Relaxed structures: P42/mnm ZnF2(100) on I-42d CuBSe2(101)

6 cells of ZnF2(100) on 3 of CuBSe2(101), with [001] along [11-1]; the film is strained by +2.9% and −4.0% in the plane and +0.8% along its normal. The learned potential PET-MAD placed the film on the substrate, for up to three pairs of terminations. DFT then relaxed up to 6 Å on each side of the interface, with the rest of the substrate held and the rest of the film rigid, and the same atoms of each slab alone.

The interface (24 B, 24 Cu, 96 F, 48 Se and 48 Zn atoms), relaxed in r2SCAN+rVV10:
240
Lattice="-2.6367 5.4954 0 -13.1833 -5.4954 0 0 0 50.4" pbc="T T F"
Se -11.901 0.525 6.678
Se -6.628 0.525 6.678
Se -1.355 0.525 6.678
Se -14.73 -1.684 7.375
Se -9.457 -1.684 7.375
Se -4.183 -1.684 7.375
B -10.257 -3.503 7.561
B -7.62 1.992 7.561
B -2.347 1.992 7.561
B -10.555 -0.084 8.096
B -5.281 -0.084 8.096
B -2.645 5.412 8.096
Se -11.946 -3.863 8.491
Se -9.309 1.632 8.491
Se -4.036 1.632 8.491
Cu -13.241 -2.025 9.223
Cu -7.968 -2.025 9.223
Cu -5.331 3.471 9.223
Se -11.615 -0.426 9.85
Se -6.342 -0.426 9.85
Se -1.069 -0.426 9.85
Cu -10.543 -4.206 10.383
Cu -7.906 1.29 10.383
Cu -2.633 1.29 10.383
Se -14.504 -2.399 11.198
Se -9.231 -2.399 11.198
Se -6.594 3.096 11.198
B -10.549 -0.838 11.574
B -5.276 -0.838 11.574
B -2.639 4.658 11.574
Se -12.108 -4.635 12.142
Se -9.472 0.86 12.142
Se -4.198 0.86 12.142
B -13.183 -2.945 12.72
B -7.91 -2.945 12.72
B -5.273 2.55 12.72
Se -11.865 -1.372 13.085
Se -6.592 -1.372 13.085
Se -3.955 4.124 13.085
Cu -13.183 0.435 13.877
Cu -7.91 0.435 13.877
Cu -2.637 0.435 13.877
Se -8.985 -3.37 14.455
Se -6.348 2.125 14.455
Se -1.075 2.125 14.455
Cu -10.547 -1.68 15.034
Cu -5.273 -1.68 15.034
Cu -2.637 3.815 15.034
Se -14.502 0.127 15.825
Se -9.228 0.127 15.825
Se -3.955 0.127 15.825
B -13.183 -3.795 16.19
B -10.547 1.7 16.19
B -5.273 1.7 16.19
Se -12.108 -2.105 16.769
Se -6.835 -2.105 16.769
Se -4.198 3.39 16.769
B -13.183 -0.415 17.347
B -7.91 -0.415 17.347
B -2.637 -0.415 17.347
Se -11.865 1.158 17.712
Se -6.592 1.158 17.712
Se -1.318 1.158 17.712
Cu -10.547 -2.53 18.504
Cu -7.91 2.965 18.504
Cu -2.637 2.965 18.504
Se -14.248 -0.845 19.082
Se -8.991 -0.83 19.076
Se -3.709 -0.835 19.083
Cu -13.186 -4.666 19.663
Cu -10.551 0.85 19.656
Cu -5.301 0.83 19.677
Se -11.858 -2.858 20.445
Se -3.97 2.636 20.429
Se -9.253 2.672 20.432
B -13.152 -1.278 20.804
B -7.917 -1.255 20.81
B -5.257 4.221 20.804
Se -12.085 0.417 21.395
Se -6.869 0.443 21.417
Se -1.542 0.408 21.408
B -2.664 2.114 21.948
B -10.54 -3.382 21.967
B -7.97 2.155 21.965
Se -14.527 -1.802 22.294
Se -9.245 -1.777 22.319
Se -6.627 3.72 22.302
Cu -13.04 -5.355 23.001
Cu -10.404 0.186 22.989
Cu -5.175 0.176 22.976
Se -11.333 -3.901 23.794
Cu -13.292 -2.845 23.847
Se -3.409 1.558 23.792
Se -8.747 1.664 23.825
Cu -5.358 2.654 23.869
Cu -7.93 -2.527 24.105
F -5.784 -0.315 25.036
F -11.262 0.306 25.063
F -2.689 4.56 25.112
F -9.487 -2.079 25.452
F -0.921 1.828 25.544
F -6.531 2.674 25.547
Zn -9.984 -3.978 25.974
Zn -5.704 -2.022 26.009
Zn -2.665 2.744 25.977
Zn -11.24 -1.247 26.145
Zn -7.007 0.797 26.093
Zn -1.322 0.001 26.227
F -11.612 -2.973 26.93
F -7.296 -1.042 26.925
F -12.964 -0.237 26.897
F -2.962 0.857 26.894
F -4.257 3.618 26.927
F -8.587 1.693 26.958
F -8.762 -3.444 27.554
F -14.614 -2.344 27.621
F -4.501 -1.429 27.596
F -10.106 -0.598 27.63
F -5.737 1.233 27.599
F -13.193 -5.144 27.662
Zn -12.98 -3.334 28.42
Zn -8.538 -1.609 28.408
Zn -5.534 3.059 28.39
Zn -14.229 -0.59 28.469
Zn -4.155 0.327 28.476
Zn -9.826 1.18 28.496
F -11.384 -4.314 29.345
F -6.988 -2.523 29.347
F -12.678 -1.593 29.327
F -2.593 -0.665 29.319
F -8.283 0.191 29.345
F -3.943 2.113 29.342
F -9.84 -2.063 29.892
F -5.445 -0.214 29.933
F -11.163 0.69 29.921
F -1.071 1.615 29.894
F -6.794 2.523 29.878
F -2.355 4.374 29.94
Zn -10.075 -3.823 30.802
Zn -5.68 -1.992 30.802
Zn -11.393 -1.076 30.802
Zn -1.286 -0.16 30.802
Zn -6.999 0.756 30.802
Zn -2.604 2.588 30.802
F -11.584 -2.832 31.747
F -7.189 -1 31.747
F -12.902 -0.084 31.747
F -2.795 0.831 31.747
F -8.508 1.747 31.747
F -4.113 3.579 31.747
F -13.122 -5.121 32.217
F -8.727 -3.289 32.217
F -14.44 -2.373 32.217
F -4.333 -1.458 32.217
F -10.046 -0.542 32.217
F -5.651 1.29 32.217
Zn -12.931 -3.365 33.163
Zn -8.536 -1.533 33.163
Zn -14.249 -0.617 33.163
Zn -4.142 0.299 33.163
Zn -9.855 1.214 33.163
Zn -5.46 3.046 33.163
F -11.424 -4.355 34.11
F -7.03 -2.524 34.11
F -12.743 -1.608 34.11
F -2.635 -0.692 34.11
F -8.348 0.224 34.11
F -3.954 2.056 34.11
F -9.886 -2.067 34.576
F -5.492 -0.235 34.576
F -11.204 0.68 34.576
F -1.097 1.596 34.576
F -6.81 2.512 34.576
F -2.415 4.344 34.576
Zn -10.075 -3.823 35.525
Zn -5.68 -1.992 35.525
Zn -11.393 -1.076 35.525
Zn -1.286 -0.16 35.525
Zn -6.999 0.756 35.525
Zn -2.604 2.588 35.525
F -11.584 -2.832 36.47
F -7.189 -1 36.47
F -12.902 -0.084 36.47
F -2.795 0.831 36.47
F -8.508 1.747 36.47
F -4.113 3.579 36.47
F -13.122 -5.121 36.939
F -8.727 -3.289 36.939
F -14.44 -2.373 36.939
F -4.333 -1.458 36.939
F -10.046 -0.542 36.939
F -5.651 1.29 36.939
Zn -12.931 -3.365 37.886
Zn -8.536 -1.533 37.886
Zn -14.249 -0.617 37.886
Zn -4.142 0.299 37.886
Zn -9.855 1.214 37.886
Zn -5.46 3.046 37.886
F -11.403 -4.348 38.809
F -7.008 -2.517 38.809
F -12.721 -1.601 38.809
F -2.614 -0.685 38.809
F -8.327 0.231 38.809
F -3.932 2.063 38.809
F -9.861 -2.056 39.333
F -5.467 -0.224 39.333
F -11.18 0.692 39.333
F -1.073 1.608 39.333
F -6.785 2.524 39.333
F -2.391 4.356 39.333
Zn -10.08 -3.826 40.25
Zn -5.686 -1.994 40.25
Zn -11.398 -1.078 40.25
Zn -1.291 -0.162 40.25
Zn -7.004 0.754 40.25
Zn -2.61 2.586 40.25
F -11.644 -2.861 41.137
F -7.25 -1.029 41.137
F -12.963 -0.114 41.137
F -2.855 0.802 41.137
F -8.568 1.718 41.137
F -4.174 3.55 41.137
F -13.246 -5.159 41.76
F -8.851 -3.328 41.76
F -14.564 -2.412 41.76
F -4.457 -1.496 41.76
F -10.17 -0.58 41.76
F -5.775 1.252 41.76
Zn -12.904 -3.342 42.625
Zn -8.509 -1.51 42.625
Zn -14.222 -0.594 42.625
Zn -4.115 0.321 42.625
Zn -9.828 1.237 42.625
Zn -5.433 3.069 42.625
F -11.699 -4.469 43.627
F -7.304 -2.637 43.627
F -13.017 -1.721 43.627
F -2.91 -0.805 43.627
F -8.623 0.111 43.627
F -4.228 1.943 43.627

The strained slab of P42/mnm ZnF2(100) alone (96 F and 48 Zn atoms), relaxed in r2SCAN+rVV10:
144
Lattice="-2.6367 5.4954 0 -13.1833 -5.4954 0 0 0 32" pbc="T T F"
F -10.121 -2.145 6.711
F -5.727 -0.313 6.711
F -11.44 0.603 6.711
F -1.333 1.519 6.711
F -7.045 2.435 6.711
F -2.651 4.267 6.711
Zn -9.996 -3.761 7.72
Zn -5.602 -1.929 7.72
Zn -11.315 -1.013 7.72
Zn -1.207 -0.097 7.72
Zn -6.92 0.819 7.72
Zn -2.526 2.65 7.72
F -11.649 -2.827 8.594
F -7.254 -0.995 8.594
F -12.967 -0.08 8.594
F -2.86 0.836 8.594
F -8.573 1.752 8.594
F -4.178 3.584 8.594
F -13.127 -5.107 9.205
F -8.733 -3.275 9.205
F -14.445 -2.359 9.205
F -4.338 -1.443 9.205
F -10.051 -0.527 9.205
F -5.657 1.305 9.205
Zn -12.884 -3.325 10.1
Zn -8.49 -1.493 10.1
Zn -14.202 -0.577 10.1
Zn -4.095 0.339 10.1
Zn -9.808 1.255 10.1
Zn -5.414 3.086 10.1
F -11.348 -4.304 11.019
F -6.954 -2.472 11.019
F -12.667 -1.556 11.019
F -2.559 -0.64 11.019
F -8.272 0.276 11.019
F -3.878 2.108 11.019
F -9.813 -2.019 11.539
F -5.418 -0.188 11.539
F -11.131 0.728 11.539
F -1.024 1.644 11.539
F -6.737 2.56 11.539
F -2.342 4.392 11.539
Zn -10.021 -3.781 12.464
Zn -5.627 -1.95 12.464
Zn -11.339 -1.034 12.464
Zn -1.232 -0.118 12.464
Zn -6.945 0.798 12.464
Zn -2.551 2.63 12.464
F -11.53 -2.79 13.409
F -7.136 -0.958 13.409
F -12.848 -0.042 13.409
F -2.741 0.874 13.409
F -8.454 1.789 13.409
F -4.06 3.621 13.409
F -13.068 -5.079 13.878
F -8.674 -3.247 13.878
F -14.386 -2.331 13.878
F -4.279 -1.415 13.878
F -9.992 -0.5 13.878
F -5.597 1.332 13.878
Zn -12.877 -3.323 14.825
Zn -8.482 -1.491 14.825
Zn -14.195 -0.575 14.825
Zn -4.088 0.341 14.825
Zn -9.801 1.257 14.825
Zn -5.406 3.088 14.825
F -11.37 -4.313 15.772
F -6.976 -2.482 15.772
F -12.689 -1.566 15.772
F -2.582 -0.65 15.772
F -8.294 0.266 15.772
F -3.9 2.098 15.772
F -9.832 -2.025 16.237
F -5.438 -0.193 16.237
F -11.151 0.723 16.237
F -1.043 1.638 16.237
F -6.756 2.554 16.237
F -2.362 4.386 16.237
Zn -10.021 -3.781 17.186
Zn -5.627 -1.95 17.186
Zn -11.339 -1.034 17.186
Zn -1.232 -0.118 17.186
Zn -6.945 0.798 17.186
Zn -2.551 2.63 17.186
F -11.53 -2.79 18.131
F -7.136 -0.958 18.131
F -12.848 -0.042 18.131
F -2.741 0.874 18.131
F -8.454 1.789 18.131
F -4.06 3.621 18.131
F -13.068 -5.079 18.6
F -8.674 -3.247 18.6
F -14.386 -2.331 18.6
F -4.279 -1.415 18.6
F -9.992 -0.5 18.6
F -5.597 1.332 18.6
Zn -12.877 -3.323 19.547
Zn -8.482 -1.491 19.547
Zn -14.195 -0.575 19.547
Zn -4.088 0.341 19.547
Zn -9.801 1.257 19.547
Zn -5.406 3.088 19.547
F -11.349 -4.306 20.471
F -6.955 -2.474 20.471
F -12.668 -1.559 20.471
F -2.56 -0.643 20.471
F -8.273 0.273 20.471
F -3.879 2.105 20.471
F -9.808 -2.014 20.994
F -5.413 -0.182 20.994
F -11.126 0.734 20.994
F -1.019 1.65 20.994
F -6.732 2.566 20.994
F -2.337 4.398 20.994
Zn -10.026 -3.784 21.911
Zn -5.632 -1.952 21.911
Zn -11.345 -1.036 21.911
Zn -1.238 -0.12 21.911
Zn -6.95 0.796 21.911
Zn -2.556 2.628 21.911
F -11.591 -2.819 22.799
F -7.196 -0.987 22.799
F -12.909 -0.071 22.799
F -2.802 0.844 22.799
F -8.514 1.76 22.799
F -4.12 3.592 22.799
F -13.192 -5.117 23.421
F -8.798 -3.285 23.421
F -14.511 -2.37 23.421
F -4.403 -1.454 23.421
F -10.116 -0.538 23.421
F -5.722 1.294 23.421
Zn -12.85 -3.3 24.287
Zn -8.456 -1.468 24.287
Zn -14.169 -0.552 24.287
Zn -4.061 0.364 24.287
Zn -9.774 1.279 24.287
Zn -5.38 3.111 24.287
F -11.645 -4.427 25.289
F -7.251 -2.595 25.289
F -12.963 -1.679 25.289
F -2.856 -0.763 25.289
F -8.569 0.153 25.289
F -4.175 1.985 25.289

The interface (24 B, 24 Cu, 96 F, 48 Se and 48 Zn atoms), relaxed in r2SCAN+rVV10:
240
Lattice="-2.6367 5.4954 0 -13.1833 -5.4954 0 0 0 50.4" pbc="T T F"
Se -11.225 -2.84 6.655
Se -8.588 2.655 6.655
Se -3.315 2.655 6.655
Cu -13.1 -3.973 6.925
Cu -10.464 1.523 6.925
Cu -5.19 1.523 6.925
Cu -12.933 -1.572 7.707
Cu -7.66 -1.572 7.707
Cu -5.023 3.924 7.707
Se -11.939 0.511 8.257
Se -6.666 0.511 8.257
Se -1.393 0.511 8.257
B -10.606 -3.339 8.555
B -7.97 2.156 8.555
B -2.696 2.156 8.555
Se -14.748 -1.676 9.184
Se -9.474 -1.676 9.184
Se -4.201 -1.676 9.184
B -13.181 -5.471 9.753
B -10.544 0.025 9.753
B -5.271 0.025 9.753
Se -11.88 -3.896 10.12
Se -9.243 1.599 10.12
Se -3.97 1.599 10.12
Cu -13.186 -2.085 10.91
Cu -7.912 -2.085 10.91
Cu -5.276 3.41 10.91
Se -11.621 -0.406 11.485
Se -6.348 -0.406 11.485
Se -1.075 -0.406 11.485
Cu -10.547 -4.21 12.06
Cu -7.91 1.285 12.06
Cu -2.637 1.285 12.06
Se -14.502 -2.403 12.851
Se -9.228 -2.403 12.851
Se -6.592 3.092 12.851
B -10.547 -0.83 13.216
B -5.273 -0.83 13.216
B -2.637 4.666 13.216
Se -12.108 -4.635 13.795
Se -9.472 0.86 13.795
Se -4.198 0.86 13.795
B -13.183 -2.945 14.373
B -7.91 -2.945 14.373
B -5.273 2.55 14.373
Se -11.865 -1.372 14.738
Se -6.592 -1.372 14.738
Se -3.955 4.124 14.738
Cu -13.183 0.435 15.53
Cu -7.91 0.435 15.53
Cu -2.637 0.435 15.53
Se -8.985 -3.37 16.108
Se -6.348 2.125 16.108
Se -1.075 2.125 16.108
Cu -10.547 -1.68 16.686
Cu -5.273 -1.68 16.686
Cu -2.637 3.815 16.686
Se -14.502 0.127 17.478
Se -9.228 0.127 17.478
Se -3.955 0.127 17.478
B -13.183 -3.795 17.843
B -10.547 1.7 17.843
B -5.273 1.7 17.843
Se -12.108 -2.105 18.421
Se -6.835 -2.105 18.421
Se -4.198 3.39 18.421
B -13.184 -0.405 19.008
B -7.903 -0.414 18.995
B -2.638 -0.415 19.002
Se -11.862 1.159 19.371
Se -6.589 1.162 19.364
Se -1.313 1.153 19.369
Cu -10.514 -2.499 20.136
Cu -2.573 3.001 20.104
Cu -7.904 2.969 20.152
Se -8.939 -0.834 20.737
Se -3.719 -0.831 20.737
Se -14.264 -0.783 20.768
Cu -10.581 0.806 21.321
Cu -5.273 0.852 21.307
Cu -13.263 -4.633 21.376
Se -11.894 -2.811 22.039
Se -3.946 2.703 22.003
Se -9.217 2.583 22.084
B -7.823 -1.273 22.474
B -13.126 -1.188 22.48
B -5.25 4.257 22.467
Se -6.685 0.326 23.109
Se -12.07 0.475 23.14
Se -1.577 0.428 23.154
B -10.59 -3.352 23.538
B -7.863 1.954 23.532
B -2.726 2.146 23.54
Se -9.373 -1.627 23.839
Se -6.649 3.662 23.946
Se -14.449 -1.84 24.027
F -8.506 1.515 24.747
F -11.264 -3.587 24.813
F -3.508 2.085 24.753
F -6.766 -1.801 25.628
F -12.34 -0.816 25.772
F -2.327 -0.011 25.844
Zn -12.938 -2.678 25.956
Zn -8.501 -1.019 26.032
Zn -5.434 3.607 26.042
Zn -14.126 -0.099 26.1
Zn -4.004 0.779 26.317
Zn -9.82 1.935 26.26
F -13.042 -4.534 26.7
F -9.977 0.09 26.844
F -5.59 1.77 26.835
F -8.833 -2.784 27.015
F -14.449 -1.838 27.109
F -4.395 -0.992 27.074
F -11.589 -2.365 27.601
F -7.302 -0.376 27.634
F -4.071 3.975 27.598
F -13.051 0.537 27.721
F -8.471 2.24 27.677
F -2.864 1.439 27.79
Zn -11.436 -0.526 28.321
Zn -1.269 0.349 28.322
Zn -5.715 -1.425 28.467
Zn -6.92 1.335 28.537
Zn -10.036 -3.22 28.586
Zn -2.472 3.186 28.63
F -9.819 -1.395 29.342
F -15.525 -0.473 29.345
F -11.072 1.221 29.327
F -14.117 -3.411 29.356
F -5.382 0.357 29.357
F -6.718 3.101 29.385
F -6.976 -1.949 29.91
F -12.695 -1.044 29.889
F -2.554 -0.132 29.898
F -11.29 -3.745 30.034
F -8.229 0.821 29.995
F -3.836 2.656 30.005
Zn -12.885 -2.798 30.837
Zn -8.491 -0.966 30.837
Zn -14.204 -0.05 30.837
Zn -4.096 0.866 30.837
Zn -9.809 1.782 30.837
Zn -5.415 3.614 30.837
F -13.076 -4.554 31.782
F -8.682 -2.722 31.782
F -14.394 -1.806 31.782
F -4.287 -0.89 31.782
F -10 0.025 31.782
F -5.605 1.857 31.782
F -11.538 -2.264 32.251
F -7.143 -0.432 32.251
F -12.856 0.484 32.251
F -2.749 1.4 32.251
F -8.462 2.316 32.251
F -4.067 4.148 32.251
Zn -10.028 -3.255 33.198
Zn -5.634 -1.423 33.198
Zn -11.347 -0.507 33.198
Zn -1.239 0.408 33.198
Zn -6.952 1.324 33.198
Zn -2.558 3.156 33.198
F -9.84 -1.498 34.145
F -5.446 0.334 34.145
F -11.158 1.25 34.145
F -1.051 2.166 34.145
F -6.764 3.082 34.145
F -2.37 4.914 34.145
F -11.378 -3.789 34.61
F -6.984 -1.957 34.61
F -12.696 -1.041 34.61
F -2.589 -0.126 34.61
F -8.302 0.79 34.61
F -3.908 2.622 34.61
Zn -12.885 -2.798 35.559
Zn -8.491 -0.966 35.559
Zn -14.204 -0.05 35.559
Zn -4.096 0.866 35.559
Zn -9.809 1.782 35.559
Zn -5.415 3.614 35.559
F -13.076 -4.554 36.504
F -8.682 -2.722 36.504
F -14.394 -1.806 36.504
F -4.287 -0.89 36.504
F -10 0.025 36.504
F -5.605 1.857 36.504
F -11.538 -2.264 36.973
F -7.143 -0.432 36.973
F -12.856 0.484 36.973
F -2.749 1.4 36.973
F -8.462 2.316 36.973
F -4.067 4.148 36.973
Zn -10.028 -3.255 37.92
Zn -5.634 -1.423 37.92
Zn -11.347 -0.507 37.92
Zn -1.239 0.408 37.92
Zn -6.952 1.324 37.92
Zn -2.558 3.156 37.92
F -14.213 -3.323 38.843
F -9.819 -1.491 38.843
F -15.532 -0.575 38.843
F -5.425 0.341 38.843
F -11.137 1.257 38.843
F -6.743 3.089 38.843
F -11.354 -3.778 39.367
F -6.959 -1.946 39.367
F -12.672 -1.03 39.367
F -2.565 -0.114 39.367
F -8.278 0.802 39.367
F -3.883 2.634 39.367
Zn -12.89 -2.8 40.284
Zn -8.496 -0.968 40.284
Zn -14.209 -0.052 40.284
Zn -4.102 0.864 40.284
Zn -9.814 1.78 40.284
Zn -5.42 3.611 40.284
F -13.136 -4.583 41.171
F -8.742 -2.751 41.171
F -14.455 -1.835 41.171
F -4.347 -0.92 41.171
F -10.06 -0.004 41.171
F -5.666 1.828 41.171
F -11.662 -2.302 41.794
F -7.268 -0.47 41.794
F -12.98 0.446 41.794
F -2.873 1.362 41.794
F -8.586 2.278 41.794
F -4.191 4.11 41.794
Zn -10.002 -3.232 42.66
Zn -5.607 -1.4 42.66
Zn -11.32 -0.485 42.66
Zn -1.213 0.431 42.66
Zn -6.925 1.347 42.66
Zn -2.531 3.179 42.66
F -10.115 -1.611 43.662
F -5.72 0.221 43.662
F -11.433 1.137 43.662
F -1.326 2.052 43.662
F -7.039 2.968 43.662
F -2.644 4.8 43.662
